Relaxed structures: Cmcm ScGe(111) on I4/mcm Hf2Si(211)

3 cells of ScGe(111) on 2 of Hf2Si(211), with [3-1-2] along [11-3]; the film is strained by +3.7% and −2.8% in the plane and +0.3% along its normal. The learned potential PET-MAD placed the film on the substrate, for up to three pairs of terminations. DFT then relaxed up to 6 Å on each side of the interface, with the rest of the substrate held and the rest of the film rigid, and the same atoms of each slab alone.

The interface (30 Ge, 40 Hf, 30 Sc and 20 Si atoms), relaxed in r2SCAN+rVV10:
120
Lattice="3.7676 8.1858 0 -10.5867 0 0 0 0 38.4" pbc="T T F"
Si -3.596 7.603 6.896
Si 1.697 7.603 6.896
Hf -4.846 3.167 7.264
Hf 0.448 3.167 7.264
Hf -7.586 5.221 7.531
Hf -2.293 5.221 7.531
Hf -6.3 8.109 7.616
Hf -1.007 8.109 7.616
Hf -7.553 1.966 7.967
Hf -2.26 1.966 7.967
Si -4.914 5.788 8.08
Si 0.379 5.788 8.08
Si -6.202 3.881 9.473
Si -0.908 3.881 9.473
Hf -3.542 7.619 9.699
Hf 1.751 7.619 9.699
Hf -4.798 1.545 10.003
Hf 0.495 1.545 10.003
Hf -3.557 4.382 10.137
Hf 1.737 4.382 10.137
Hf -6.302 6.471 10.453
Hf -1.009 6.471 10.453
Si -7.444 2.035 10.737
Si -2.151 2.035 10.737
Si -8.703 0.177 11.997
Si -3.41 0.177 11.997
Hf -6.063 3.922 12.235
Hf -0.77 3.922 12.235
Hf -3.544 6.015 12.555
Hf 1.749 6.015 12.555
Hf -6.056 0.665 12.711
Hf -0.763 0.665 12.711
Hf -8.831 2.759 13.031
Hf -3.537 2.759 13.031
Si -6.191 6.504 13.269
Si -0.898 6.504 13.269
Si -7.462 4.64 14.544
Si -2.156 4.65 14.543
Hf -8.586 0.199 14.762
Hf -3.287 0.205 14.801
Hf -6.061 2.296 15.1
Hf -0.771 2.299 15.109
Hf -4.805 5.134 15.25
Hf 0.485 5.134 15.304
Hf -2.291 7.251 15.53
Hf 3.011 7.221 15.569
Si -8.718 2.795 15.766
Si -3.433 2.791 15.807
Si -9.961 0.888 17.071
Si -4.682 0.896 17.18
Hf -2.07 4.645 17.314
Hf -7.391 4.657 17.342
Hf -4.779 6.734 17.646
Hf -2.053 1.364 17.656
Hf -7.297 1.463 17.657
Hf 0.459 6.711 17.869
Hf 0.535 3.409 18.066
Hf -4.817 3.532 18.129
Si -2.177 7.221 18.192
Si 3.194 7.28 18.326
Ge -2.54 2.932 19.79
Ge 1.978 5.341 19.889
Ge -7.62 0.014 19.959
Sc -4.846 0.836 20.229
Sc -7.529 2.929 20.28
Sc -2.777 5.672 20.289
Sc -1.694 0.267 20.44
Sc -6.009 6.276 20.656
Ge -0.122 6.479 20.819
Ge -9.745 1.156 20.851
Ge -4.971 3.672 20.892
Sc -0.22 3.678 21.001
Ge -8.682 2.575 22.744
Sc -2.932 2.687 22.745
Ge -3.875 5.316 22.721
Ge 0.851 8.048 22.726
Sc 1.881 5.442 22.786
Sc -3.935 8.139 22.757
Sc -0.294 0.592 23.435
Sc -6.085 3.305 23.424
Sc -1.291 6.036 23.408
Ge -5.168 0.679 23.488
Ge -6.156 6.138 23.516
Ge -0.384 3.403 23.635
Ge -4.011 2.268 25.331
Ge 0.774 4.996 25.331
Ge -5.028 7.725 25.331
Sc -8.865 2.358 25.455
Sc -4.08 5.087 25.455
Sc 0.705 7.815 25.455
Sc -6.232 0.217 26.087
Sc -1.447 2.945 26.087
Sc -7.249 5.674 26.087
Ge -0.498 0.306 26.211
Ge -6.3 3.034 26.211
Ge -1.516 5.763 26.211
Ge 0.649 1.891 27.982
Ge -5.153 4.619 27.982
Ge -0.369 7.348 27.982
Sc -4.214 1.986 28.119
Sc 0.57 4.715 28.119
Sc -5.232 7.443 28.119
Sc -7.378 2.592 28.733
Sc -2.594 5.321 28.733
Sc 2.191 8.05 28.733
Ge -1.629 2.706 28.808
Ge -7.431 5.434 28.808
Ge -2.646 8.163 28.808
Sc 0.475 1.605 30.724
Sc -5.327 4.334 30.724
Sc -0.542 7.062 30.724
Ge -5.372 1.505 30.798
Ge -0.587 4.234 30.798
Ge -6.389 6.962 30.798
Sc -2.718 2.306 31.256
Sc 2.067 5.035 31.256
Sc -3.735 7.763 31.256
Ge -7.563 2.475 31.559
Ge -2.778 5.204 31.559
Ge 2.006 7.933 31.559

The slab of I4/mcm Hf2Si(211) alone (40 Hf and 20 Si atoms), relaxed in r2SCAN+rVV10:
60
Lattice="3.7676 8.1858 0 -10.5867 0 0 0 0 25.6" pbc="T T F"
Si -3.596 7.603 7.061
Si 1.697 7.603 7.061
Hf -4.846 3.167 7.429
Hf 0.448 3.167 7.429
Hf -7.586 5.221 7.697
Hf -2.293 5.221 7.697
Hf -6.3 8.109 7.781
Hf -1.007 8.109 7.781
Hf -7.553 1.966 8.132
Hf -2.26 1.966 8.132
Si -4.914 5.788 8.245
Si 0.379 5.788 8.245
Si -6.202 3.881 9.638
Si -0.908 3.881 9.638
Hf -3.542 7.619 9.864
Hf 1.751 7.619 9.864
Hf -4.798 1.545 10.168
Hf 0.495 1.545 10.168
Hf -3.557 4.382 10.302
Hf 1.737 4.382 10.302
Hf -6.302 6.471 10.618
Hf -1.009 6.471 10.618
Si -7.444 2.035 10.902
Si -2.151 2.035 10.902
Si -8.703 0.177 12.162
Si -3.41 0.177 12.162
Hf -6.063 3.922 12.4
Hf -0.77 3.922 12.4
Hf -3.544 6.015 12.72
Hf 1.749 6.015 12.72
Hf -6.056 0.665 12.876
Hf -0.763 0.665 12.876
Hf -8.831 2.759 13.196
Hf -3.537 2.759 13.196
Si -6.191 6.504 13.434
Si -0.898 6.504 13.434
Si -7.455 4.641 14.692
Si -2.161 4.641 14.692
Hf -8.586 0.197 14.974
Hf -3.293 0.197 14.974
Hf -6.043 2.308 15.298
Hf -0.75 2.308 15.298
Hf -4.813 5.125 15.406
Hf 0.48 5.125 15.406
Hf -2.287 7.235 15.728
Hf 3.006 7.235 15.728
Si -8.697 2.789 15.951
Si -3.404 2.789 15.951
Si -9.983 0.886 17.348
Si -4.69 0.886 17.348
Hf -7.363 4.694 17.458
Hf -2.069 4.694 17.458
Hf -4.829 6.77 17.797
Hf 0.464 6.77 17.797
Hf -7.32 1.473 17.927
Hf -2.027 1.473 17.927
Hf -4.759 3.551 18.142
Hf 0.534 3.551 18.142
Si -2.27 7.214 18.537
Si 3.024 7.214 18.537

The strained slab of Cmcm ScGe(111) alone (30 Ge and 30 Sc atoms), relaxed in r2SCAN+rVV10:
60
Lattice="3.7676 8.1858 0 -10.5867 0 0 0 0 25.6" pbc="T T F"
Ge -7.576 0.031 6.998
Ge -2.791 2.76 6.998
Ge 1.994 5.488 6.998
Sc -1.843 0.187 7.299
Sc -7.645 2.915 7.299
Sc -2.86 5.644 7.299
Ge -9.78 1.008 7.703
Ge -4.995 3.736 7.703
Ge -0.211 6.465 7.703
Sc -5.014 0.915 7.857
Sc -0.229 3.643 7.857
Sc -6.031 6.372 7.857
Ge -8.691 2.577 9.762
Sc -2.954 2.685 9.821
Ge -3.906 5.305 9.762
Sc 1.83 5.414 9.821
Ge 0.879 8.034 9.762
Sc -3.972 8.143 9.821
Sc -0.307 0.57 10.441
Sc -6.109 3.298 10.441
Sc -1.325 6.027 10.441
Ge -5.176 0.665 10.593
Ge -0.391 3.393 10.593
Ge -6.193 6.122 10.593
Ge -4.041 2.251 12.361
Ge 0.743 4.98 12.361
Ge -5.059 7.708 12.361
Sc -8.896 2.341 12.485
Sc -4.111 5.07 12.485
Sc 0.674 7.799 12.485
Sc -6.263 0.2 13.117
Sc -1.478 2.929 13.117
Sc -7.28 5.657 13.117
Ge -0.529 0.289 13.241
Ge -6.331 3.018 13.241
Ge -1.546 5.746 13.241
Ge 0.618 1.874 15.012
Ge -5.184 4.603 15.012
Ge -0.399 7.332 15.012
Sc -4.245 1.97 15.149
Sc 0.54 4.698 15.149
Sc -5.262 7.427 15.149
Sc -7.409 2.576 15.763
Ge -1.659 2.689 15.838
Sc -2.624 5.304 15.763
Ge -7.461 5.418 15.838
Sc 2.161 8.033 15.763
Ge -2.676 8.146 15.838
Ge -5.403 1.489 17.828
Sc 0.444 1.588 17.754
Ge -0.618 4.217 17.828
Sc -5.358 4.317 17.754
Ge -6.42 6.946 17.828
Sc -0.573 7.046 17.754
Sc -2.749 2.29 18.286
Sc 2.036 5.018 18.286
Sc -3.766 7.747 18.286
Ge -7.594 2.459 18.589
Ge -2.809 5.188 18.589
Ge 1.976 7.916 18.589
